Relaxed surfaces of AgGaZnSe3 (C2221)

Miller indices refer to the conventional cell with roughly a = 16.9 Å, b = 5.9 Å, c = 5.9 Å. A slab's termination, or an adsorbate's site, needn't be the most stable one. Unless it was free, the lattice is the bulk crystal's, which may come from another functional.

A (310) slab (6 Ag, 6 Ga, 18 Se and 6 Zn atoms), relaxed in r2SCAN:
36
Lattice="5.7912 0 0 0 12.2564 0 0 0 24.7862" pbc="T T F"
Se 4.167 9.199 6.673
Se 4.463 4.651 7.244
Se 4.325 0.748 7.409
Ag 3.373 6.979 7.672
Ga 3.244 10.937 7.843
Zn 3.209 2.803 8.075
Ag 5.387 8.861 8.96
Ga 5.697 4.818 9.265
Se 1.336 6.781 9.347
Zn 0.015 0.617 9.367
Se 1.231 2.743 9.405
Se 1.463 10.87 9.412
Se 4.301 4.814 11.268
Ga 2.793 6.719 11.298
Se 4.174 8.724 11.349
Se 4.418 0.4 11.427
Ag 2.957 2.567 11.388
Zn 2.802 10.77 11.512
Zn 5.697 8.588 13.274
Ag 0.061 4.535 13.398
Se 1.522 6.702 13.359
Se 1.278 10.635 13.438
Ga 5.688 0.383 13.488
Se 1.406 2.288 13.518
Se 4.231 0.321 15.439
Se 4.127 4.359 15.382
Zn 2.911 6.485 15.419
Se 4.358 8.488 15.374
Ga 2.801 2.284 15.521
Ag 2.491 10.497 15.826
Zn 0.314 4.299 16.711
Ga 0.349 8.421 16.944
Ag 0.478 0.123 17.114
Se 1.429 6.354 17.377
Se 1.567 2.451 17.542
Se 1.271 10.159 18.113

A (310) slab (6 Ag, 6 Ga, 18 Se and 6 Zn atoms), relaxed in r2SCAN:
36
Lattice="5.7912 0 0 0 12.2564 0 0 0 24.7893" pbc="T T F"
Se 1.023 6.211 6.88
Se 1.716 2.305 7.119
Se 1.525 10.094 7.348
Ag 0.435 0.214 7.795
Zn 0.372 4.085 7.859
Ga 0.277 8.16 7.913
Ag 2.639 6 8.912
Zn 2.743 2.03 9.264
Se 4.175 8.171 9.32
Ga 2.877 10.254 9.347
Se 4.345 3.995 9.437
Se 4.201 12.25 9.424
Se 1.273 1.941 11.303
Ga 5.709 3.956 11.442
Se 1.44 5.848 11.359
Ag 5.788 8.036 11.419
Se 1.508 10.19 11.352
Zn 5.734 12.126 11.369
Ga 2.813 5.895 13.348
Ag 2.892 1.815 13.37
Se 4.336 4.003 13.43
Zn 2.838 9.981 13.42
Se 4.404 11.917 13.437
Se 4.169 7.911 13.486
Se 1.45 5.856 15.352
Se 1.305 9.858 15.365
Ga 5.772 11.854 15.442
Se 1.28 1.68 15.469
Zn 5.638 7.821 15.526
Ag 5.535 3.851 15.877
Ga 3.172 1.691 16.876
Zn 3.267 5.766 16.931
Ag 3.331 9.637 16.994
Se 4.42 12.014 17.442
Se 4.612 7.546 17.671
Se 3.919 3.64 17.91

A (011) slab (10 Ag, 10 Ga, 30 Se and 10 Zn atoms), relaxed in r2SCAN:
60
Lattice="8.3128 0 0 0 16.7567 0 0 0 23.003" pbc="T T F"
Se 2.144 8.24 6.672
Se 6.038 13.702 6.761
Se 1.742 2.939 7.265
Se 6.242 2.835 7.356
Se 5.986 8.537 7.419
Se 1.931 13.925 7.474
Ag 0.027 7.376 7.8
Ga 3.937 7.391 7.831
Zn 7.986 12.921 7.849
Ag 3.952 1.795 7.876
Zn 4.14 12.853 7.891
Ga 8.206 1.738 7.991
Ag 1.935 9.388 9.008
Ag 5.965 14.882 9.067
Se 3.965 5.499 9.272
Zn 1.891 4.127 9.392
Zn 6.061 4.133 9.402
Se 8.116 11.103 9.43
Se 8.12 16.56 9.355
Ga 6.092 9.78 9.473
Se 4.032 11.081 9.525
Ga 1.885 15.269 9.467
Se 8.137 5.493 9.578
Se 3.905 16.588 9.553
Ga 3.912 1.29 11.502
Ag 8.069 1.378 11.502
Se 1.99 2.794 11.505
Se 5.834 2.794 11.498
Ag 3.912 6.923 11.502
Ga 8.069 6.943 11.502
Se 1.71 8.386 11.521
Se 6.114 8.386 11.482
Zn 8.069 12.429 11.502
Zn 3.912 12.52 11.502
Se 1.798 13.845 11.457
Se 6.026 13.845 11.546
Se 8.001 5.493 13.425
Se 3.92 16.588 13.45
Ga 1.733 9.78 13.53
Se 3.793 11.081 13.478
Ga 5.94 15.269 13.536
Zn 1.764 4.133 13.601
Zn 5.933 4.127 13.611
Se 8.021 11.103 13.573
Se 8.018 16.56 13.648
Se 3.86 5.499 13.731
Ag 1.859 14.882 13.936
Ag 5.89 9.388 13.995
Ga 7.932 1.738 15.012
Ag 3.873 1.795 15.127
Zn 3.684 12.853 15.113
Ga 3.887 7.391 15.172
Ag 7.798 7.376 15.203
Zn 8.152 12.921 15.154
Se 5.894 13.925 15.529
Se 1.583 2.835 15.647
Se 1.839 8.537 15.584
Se 6.083 2.939 15.738
Se 1.787 13.702 16.242
Se 5.681 8.24 16.331

A (100) slab (4 Ag, 4 Ga, 12 Se and 4 Zn atoms), relaxed in r2SCAN:
24
Lattice="5.7912 0 0 0 5.9637 0 0 0 31.0566" pbc="T T F"
Se 4.649 1.454 8.409
Se 1.142 4.51 8.409
Zn 2.896 0 8.534
Ag 2.896 2.982 9.665
Ga 0 0 9.98
Se 1.493 1.365 11.327
Se 4.298 4.598 11.327
Ga 2.896 0 12.751
Ag 0 2.982 12.778
Se 4.231 1.412 14.192
Se 1.56 4.551 14.192
Zn 0 0 15.495
Zn 2.896 2.982 15.561
Se 1.336 1.57 16.864
Se 4.456 4.394 16.864
Ag 2.896 0 18.279
Ga 0 2.982 18.306
Se 4.388 1.617 19.73
Se 1.403 4.347 19.73
Ga 2.896 2.982 21.077
Ag 0 0 21.392
Zn 0 2.982 22.522
Se 1.753 1.528 22.647
Se 4.038 4.436 22.647

A (201) slab (6 Ag, 6 Ga, 18 Se and 6 Zn atoms), relaxed in r2SCAN with the first 14 atoms held:
36
Lattice="5.9637 0 0 -2.9819 10.185 0 0 0 28.1809" pbc="T T F"
Se 1.569 0.048 11.453
Ag 0 2.082 11.964
Se 1.633 4.116 12.318
Ag 0 6.15 12.672
Se 1.569 8.184 13.182
Zn 0 10.073 13.48
Se 4.395 1.841 14.047
Ga 2.982 3.791 14.302
Se -1.633 5.762 14.7
Ga 2.982 7.733 15.097
Se -1.569 9.684 15.352
Zn 0 1.452 15.919
Se 1.569 3.341 16.217
Ag 0 5.375 16.728
Se 2.079 0.748 7.244
Ag 3.107 9.63 7.91
Ag 0.42 2.424 8.33
Se 1.583 4.804 8.352
Ga 2.893 0.483 9.447
Zn 0.305 6.477 9.357
Se 1.357 8.671 9.356
Se 4.329 2.409 9.91
Ga 2.93 4.351 10.259
Se -1.676 6.36 10.631
Zn 2.98 8.398 11.187
Se 1.638 7.443 17.075
Ag -0.254 9.256 17.611
Se 4.497 1.149 17.873
Zn 3.003 3.123 18.244
Se 4.291 5.104 18.753
Ga 2.854 7.096 19.177
Ga 0.364 0.805 19.312
Se -1.613 8.945 19.826
Zn 0.383 4.811 19.946
Se 1.525 2.664 20.181
Se 1.354 6.695 20.906
